Relaxed structures from a DFT study of Ge on Al's site next to interstitial H in Al2O3 (R-3c)

They can include metastable forms and reference structures, such as a clean host or a free molecule. Learned potentials proposed many of the starting structures, and made any amorphous part.

A periodic cell (Al75GeHO114, charge -2), relaxed in r2SCAN:
191
Lattice="4.7594 10.9914 -4.332 7.1392 -9.6175 -4.332 -11.8986 -1.3739 -4.332" pbc="T T T"
O -0.721 -1.491 -11.922
O 1.65 0.106 -11.924
O -0.924 1.376 -11.94
Al -0.002 0.012 -11.084
Al 0.001 -2.742 -10.59
Al -2.36 1.382 -10.583
Al 2.363 1.387 -10.583
O 3.108 -2.851 -9.75
O 0.734 -1.276 -9.754
O -1.476 -0.057 -9.824
O 0.716 1.245 -9.784
O -1.66 2.879 -9.784
O 3.167 2.872 -9.824
O -3.851 4.124 -9.754
O 0.944 4.119 -9.784
O -1.691 5.428 -9.824
O -1.64 -5.381 -9.73
O -3.834 -4.114 -9.74
O 0.906 -4.113 -9.74
O -1.649 -2.863 -9.744
O -4.034 -1.264 -9.745
O 5.475 -1.253 -9.743
O 3.297 0.008 -9.747
O -4.02 1.263 -9.747
O 5.491 1.26 -9.745
Al -4.757 -5.496 -8.908
Al 0.002 -5.499 -8.902
Al -2.381 -1.373 -8.91
Al 2.38 -1.369 -8.902
Al 7.129 -1.332 -8.905
Al -4.755 2.746 -8.902
Al 4.759 2.746 -8.91
Al -2.378 6.87 -8.91
Al 0 2.748 -8.756
Al -4.759 -8.244 -8.473
Al -0.007 -0.013 -8.461
Al -2.387 4.134 -8.461
Al 2.394 4.122 -8.461
Al -2.376 -4.122 -8.415
Al 2.352 -4.109 -8.421
Al -4.753 0.004 -8.417
Al 4.753 0.004 -8.417
Al 9.521 0.007 -8.415
Al -4.762 8.241 -8.415
O -0.86 1.384 -7.781
O 1.611 2.685 -7.781
O -0.751 4.174 -7.781
O -0.924 -9.627 -7.588
O -3.109 -8.358 -7.608
O -5.485 -6.757 -7.608
O -0.728 -6.749 -7.59
O -3.296 -5.494 -7.592
O 1.448 -5.493 -7.574
O -5.479 -4.23 -7.588
O -0.728 -4.23 -7.575
O 3.989 -4.209 -7.572
O -3.109 -2.642 -7.58
O 1.644 -2.637 -7.577
O 6.407 -2.607 -7.573
O -5.669 -1.381 -7.579
O -0.924 -1.39 -7.592
O 3.842 -1.38 -7.588
O 8.604 -1.356 -7.562
O -3.12 -0.125 -7.579
O 1.655 -0.134 -7.596
O 6.41 -0.098 -7.579
O -5.496 1.484 -7.588
O 4.048 1.482 -7.579
O 8.782 1.492 -7.588
O -3.323 2.756 -7.596
O 6.222 2.751 -7.58
O -5.486 4.017 -7.577
O 4.046 4.017 -7.592
O 8.786 4.014 -7.592
O -7.861 5.615 -7.574
O -3.122 5.617 -7.592
O 1.668 5.622 -7.596
O -5.679 6.867 -7.575
O -0.928 6.886 -7.579
O -3.113 8.135 -7.58
Al -7.127 -6.874 -6.752
Al -2.39 -6.878 -6.752
Al -2.347 1.394 -6.774
Al 2.346 1.393 -6.774
Al 0.001 5.457 -6.774
Al 2.363 -6.867 -6.721
Al -4.754 -2.759 -6.735
Al -0.002 -2.747 -6.735
Al 4.755 -2.744 -6.732
Al 9.53 -2.735 -6.721
Al -7.133 1.376 -6.732
Al 7.146 1.384 -6.735
Al -4.758 5.497 -6.735
Al 4.759 5.494 -6.735
Al -2.392 9.618 -6.735
Al 2.375 -9.612 -6.256
Al -4.762 -5.517 -6.251
Al -0.006 -5.498 -6.258
Al -7.141 -1.381 -6.256
Al -2.381 -1.364 -6.262
Al 7.147 -1.372 -6.256
Al 4.752 2.742 -6.262
Al -2.371 6.866 -6.262
Al 7.144 6.865 -6.258
Al 4.755 -5.494 -6.234
Al 2.385 -1.355 -6.245
Al -4.745 2.734 -6.245
Al -9.515 2.751 -6.234
Al 2.361 6.864 -6.245
Ge 0 2.748 -5.792
O 3.1 -8.134 -5.407
O 0.924 -6.866 -5.412
O 5.678 -6.875 -5.429
O -1.642 -5.596 -5.422
O 3.1 -5.599 -5.398
O 7.865 -5.602 -5.429
O -8.794 -4.01 -5.412
O -4.035 -4.019 -5.415
O 0.729 -4.029 -5.408
O 5.475 -3.998 -5.399
O -1.464 -2.753 -5.418
O -6.216 -2.744 -5.413
O 3.3 -2.743 -5.41
O -8.785 -1.492 -5.408
O -4.032 -1.502 -5.411
O 0.73 -1.536 -5.402
O 5.509 -1.494 -5.409
O -6.428 0.098 -5.409
O -1.644 0.114 -5.42
O 3.211 0.067 -5.418
O 1.1 1.086 -5.359
O -3.927 1.307 -5.418
O -8.58 1.379 -5.399
O 5.697 1.381 -5.411
O -6.405 2.635 -5.41
O -1.989 2.626 -5.359
O 3.104 2.641 -5.42
O 5.496 4.23 -5.418
O -4.075 4.258 -5.402
O 0.89 4.532 -5.359
O -1.459 5.489 -5.42
O 3.345 5.522 -5.402
O 5.504 6.767 -5.408
O 0.716 6.869 -5.418
O 3.105 8.351 -5.41
O 0.919 9.639 -5.409
Al 4.759 -8.241 -4.576
Al -2.384 -4.124 -4.57
Al 2.382 -4.118 -4.57
Al -9.52 -0.002 -4.576
Al -4.791 -0.03 -4.573
Al 4.801 -0.013 -4.573
Al 4.755 8.243 -4.57
Al -0.008 -0.069 -4.535
Al 2.444 4.149 -4.535
Al -2.435 4.164 -4.535
H 0 2.748 -4.262
Al 2.379 -6.866 -4.083
Al -4.759 -2.756 -4.085
Al 0.003 -2.779 -4.089
Al 4.764 -2.753 -4.083
Al 2.42 1.316 -4.083
Al -7.146 1.373 -4.083
Al -2.45 1.368 -4.083
Al 4.785 5.513 -4.089
Al 0.03 5.559 -4.083
O 3.829 -4.126 -3.259
O -3.106 -2.853 -3.256
O 1.647 -5.385 -3.243
O -0.918 -4.127 -3.245
O 1.654 -2.869 -3.242
O -5.5 -1.27 -3.247
O -0.729 -1.311 -3.24
O 4.043 -1.277 -3.23
O -3.325 -0.018 -3.241
O 1.468 -0.035 -3.19
O -0.799 1.157 -3.193
O -5.507 1.259 -3.23
O 4.058 1.251 -3.241
O -3.144 2.868 -3.19
O 1.778 2.851 -3.193
O 3.879 4.146 -3.24
O -0.978 4.236 -3.193
O 1.676 5.41 -3.19
Al 0 2.748 -2.541
Al -2.381 -1.38 -2.4
Al 2.386 -1.39 -2.389
Al 0.001 -0.005 -1.902
O 0.919 -1.385 -1.066
O -1.654 -0.129 -1.067
O 0.735 1.485 -1.097
